Relaxed structures: F-43m ZnSe(110) on Fd-3m La2Hf2O7(110)

4 cells of ZnSe(110) on 1 of La2Hf2O7(110), with [1-10] along [1-10]; the film is strained by −4.9% and −4.9% in the plane and +4.1% along its normal. The learned potential PET-MAD placed the film on the substrate, for up to three pairs of terminations. DFT then relaxed up to 6 Å on each side of the interface, with the rest of the substrate held and the rest of the film rigid, and the same atoms of each slab alone.

The interface (20 Hf, 20 La, 70 O, 40 Se and 40 Zn atoms), relaxed in r2SCAN+rVV10:
190
Lattice="7.5917 0 0 0 10.7363 0 0 0 53.76" pbc="T T F"
O 1.687 8.109 6.772
O 5.905 8.106 6.777
La 3.79 9.571 6.982
Hf 7.59 9.229 7.116
O 1.476 0.012 7.333
O 6.118 0.011 7.332
O 3.797 0.723 8.611
La 1.924 6.697 8.744
La 5.668 6.697 8.743
O 3.793 8.301 8.799
Hf 1.805 1.203 8.934
Hf 5.788 1.2 8.934
O 0 2.124 8.864
O 3.796 5.185 8.853
O 0.001 5.505 8.881
O 0.002 8.545 8.928
O 2.256 2.701 10.299
O 5.335 2.703 10.296
O 1.581 10.7 10.435
O 6.01 10.699 10.438
La 7.59 4.045 10.599
Hf 3.795 4.097 10.624
Hf 0 9.323 10.826
La 3.795 9.255 10.84
O 2.236 5.364 11.121
O 5.355 5.362 11.123
O 1.579 8.074 11.112
O 6.014 8.072 11.109
O 3.796 0 12.645
La 1.898 1.342 12.645
La 5.694 1.342 12.645
O 0 2.684 12.645
O 3.796 3.165 12.645
O 0 5.849 12.645
Hf 1.898 6.71 12.645
Hf 5.694 6.71 12.645
O 3.796 7.572 12.645
O 0 10.256 12.645
O 2.238 5.368 14.203
O 5.354 5.368 14.203
O 1.558 8.052 14.203
O 6.034 8.052 14.203
La 0 4.026 14.543
Hf 3.796 4.026 14.543
Hf 0 9.394 14.543
La 3.796 9.394 14.543
O 1.558 0 14.883
O 6.034 0 14.883
O 2.238 2.684 14.883
O 5.354 2.684 14.883
O 3.796 0.481 16.441
Hf 1.898 1.342 16.441
Hf 5.694 1.342 16.441
O 0 2.203 16.441
O 3.796 4.887 16.441
O 0 5.368 16.441
La 1.898 6.71 16.441
La 5.694 6.71 16.441
O 3.796 8.052 16.441
O 0 8.533 16.441
O 1.558 0 17.999
O 6.034 0 17.999
O 2.238 2.684 17.999
O 5.354 2.684 17.999
La 0 4.026 18.339
Hf 3.796 4.026 18.339
Hf 0 9.394 18.339
La 3.796 9.394 18.339
O 2.238 5.368 18.679
O 5.354 5.368 18.679
O 1.558 8.052 18.679
O 6.034 8.052 18.679
O 3.796 0.012 20.236
La 1.926 1.415 20.215
La 5.667 1.414 20.214
O 0 5.872 20.198
Hf 1.887 6.67 20.231
Hf 5.705 6.67 20.231
O 3.796 7.572 20.238
O 0 10.239 20.244
O 0 2.713 20.267
O 3.796 3.194 20.256
O 2.223 5.361 21.777
O 5.37 5.361 21.777
O 1.561 8.033 21.8
O 6.032 8.033 21.799
La 3.797 9.239 22.029
Hf 0 9.309 22.07
La 0.001 4.044 22.292
Hf 3.797 4.117 22.263
O 1.603 10.701 22.408
O 5.991 10.701 22.409
O 2.244 2.721 22.517
O 5.348 2.722 22.518
Hf 1.817 1.234 23.874
Hf 5.777 1.234 23.875
O 0.001 2.14 23.989
O 3.796 5.172 24.021
O 0 5.528 24.002
O 0.001 8.561 24.032
O 3.797 8.227 24.085
O 3.797 0.821 24.228
La 1.928 6.683 24.166
La 5.665 6.682 24.17
O 1.521 10.704 25.402
O 6.074 10.704 25.403
Hf 0.002 9.372 25.828
La 3.797 9.684 25.887
O 1.666 8.186 26.309
O 5.93 8.185 26.309
Se 3.801 5.754 27.8
Se 0.005 5.564 27.903
Zn 1.823 7.118 27.947
Zn 5.779 7.118 27.949
Se 0.007 0.556 28.134
Se 3.804 0.805 28.241
Zn 1.804 1.866 28.811
Zn 5.803 1.867 28.812
Zn 3.803 4.944 30.05
Se 1.907 8.548 30.051
Se 5.7 8.547 30.052
Zn 0.007 4.946 30.189
Zn 0.007 9.994 30.222
Zn 3.804 10.004 30.18
Se 1.907 3.483 30.45
Se 5.699 3.484 30.45
Se 0.009 0.587 32.265
Se 3.804 0.562 32.259
Se 3.804 6.03 32.278
Se 0.009 6.086 32.331
Zn 1.928 7.5 32.262
Zn 5.68 7.5 32.263
Zn 1.92 2.031 32.37
Zn 5.689 2.031 32.37
Se 1.907 3.337 34.382
Se 5.703 3.337 34.382
Zn 0.009 4.773 34.382
Zn 3.805 4.773 34.382
Se 1.907 8.705 34.382
Se 5.703 8.705 34.382
Zn 0.009 10.141 34.382
Zn 3.805 10.141 34.382
Se 0.009 0.652 36.459
Se 3.805 0.652 36.459
Zn 1.907 2.089 36.459
Zn 5.703 2.089 36.459
Se 0.009 6.021 36.459
Se 3.805 6.021 36.459
Zn 1.907 7.457 36.459
Zn 5.703 7.457 36.459
Se 1.907 3.337 38.536
Se 5.703 3.337 38.536
Zn 0.009 4.773 38.536
Zn 3.805 4.773 38.536
Se 1.907 8.705 38.536
Se 5.703 8.705 38.536
Zn 0.009 10.141 38.536
Zn 3.805 10.141 38.536
Se 0.009 0.652 40.614
Se 3.805 0.652 40.614
Zn 1.907 2.089 40.614
Zn 5.703 2.089 40.614
Se 0.009 6.021 40.614
Se 3.805 6.021 40.614
Zn 1.907 7.457 40.614
Zn 5.703 7.457 40.614
Zn 0.01 4.751 42.648
Zn 3.806 4.751 42.648
Zn 0.01 10.12 42.648
Zn 3.806 10.12 42.648
Se 1.907 3.306 42.719
Se 5.703 3.306 42.719
Se 1.907 8.675 42.719
Se 5.703 8.675 42.719
Se 0.008 0.663 44.706
Se 3.804 0.663 44.706
Se 0.008 6.031 44.706
Se 3.804 6.031 44.706
Zn 1.907 2.12 44.881
Zn 5.703 2.12 44.881
Zn 1.907 7.488 44.881
Zn 5.703 7.488 44.881
Zn 0.004 4.359 46.367
Zn 3.8 4.359 46.367
Zn 0.004 9.728 46.367
Zn 3.8 9.728 46.367
Se 1.904 3.184 47.056
Se 5.7 3.184 47.056
Se 1.904 8.552 47.056
Se 5.7 8.552 47.056

The strained slab of F-43m ZnSe(110) alone (40 Se and 40 Zn atoms), relaxed in r2SCAN+rVV10:
80
Lattice="7.5917 0 0 0 10.7363 0 0 0 33.6" pbc="T T F"
Se 0.011 0.505 7.242
Se 3.807 0.505 7.241
Se 0.011 5.872 7.242
Se 3.807 5.873 7.24
Zn 1.907 1.68 7.932
Zn 5.703 1.68 7.932
Zn 1.906 7.048 7.932
Zn 5.704 7.047 7.932
Zn 0.015 4.809 9.419
Zn 3.811 4.808 9.416
Zn 0.016 10.178 9.417
Zn 3.81 10.178 9.417
Se 1.912 3.352 9.593
Se 5.708 3.352 9.594
Se 1.912 8.719 9.593
Se 5.708 8.721 9.593
Se 0.015 0.631 11.579
Se 3.811 0.631 11.579
Zn 1.914 2.075 11.65
Zn 5.709 2.075 11.65
Se 0.015 5.999 11.58
Se 3.811 5.999 11.579
Zn 1.914 7.443 11.65
Zn 5.709 7.443 11.65
Se 1.913 3.348 13.686
Se 5.709 3.348 13.686
Zn 0.014 4.784 13.686
Zn 3.81 4.784 13.686
Se 1.913 8.716 13.686
Se 5.709 8.716 13.686
Zn 0.014 10.153 13.686
Zn 3.81 10.153 13.686
Se 0.015 0.664 15.763
Se 3.811 0.664 15.763
Zn 1.912 2.1 15.763
Zn 5.708 2.1 15.763
Se 0.015 6.032 15.763
Se 3.811 6.032 15.763
Zn 1.912 7.469 15.763
Zn 5.708 7.469 15.763
Se 1.913 3.348 17.84
Se 5.709 3.348 17.84
Zn 0.014 4.784 17.841
Zn 3.81 4.784 17.841
Se 1.913 8.716 17.84
Se 5.709 8.716 17.84
Zn 0.014 10.153 17.841
Zn 3.81 10.153 17.841
Se 0.015 0.664 19.918
Se 3.811 0.664 19.918
Zn 1.912 2.1 19.918
Zn 5.708 2.1 19.918
Se 0.015 6.032 19.918
Se 3.811 6.032 19.918
Zn 1.912 7.469 19.918
Zn 5.708 7.469 19.918
Se 1.913 3.317 22.023
Se 5.709 3.317 22.023
Zn 0.015 4.763 21.953
Zn 3.811 4.763 21.953
Se 1.913 8.686 22.023
Se 5.709 8.686 22.023
Zn 0.015 10.131 21.953
Zn 3.811 10.131 21.953
Se 0.014 0.674 24.01
Se 3.81 0.674 24.01
Se 0.014 6.042 24.01
Se 3.81 6.042 24.01
Zn 1.913 2.131 24.185
Zn 5.709 2.131 24.185
Zn 1.913 7.499 24.185
Zn 5.709 7.499 24.185
Zn 0.01 4.371 25.671
Zn 3.805 4.371 25.671
Zn 0.01 9.739 25.671
Zn 3.805 9.739 25.671
Se 1.909 3.195 26.36
Se 5.705 3.195 26.36
Se 1.909 8.563 26.36
Se 5.705 8.563 26.36
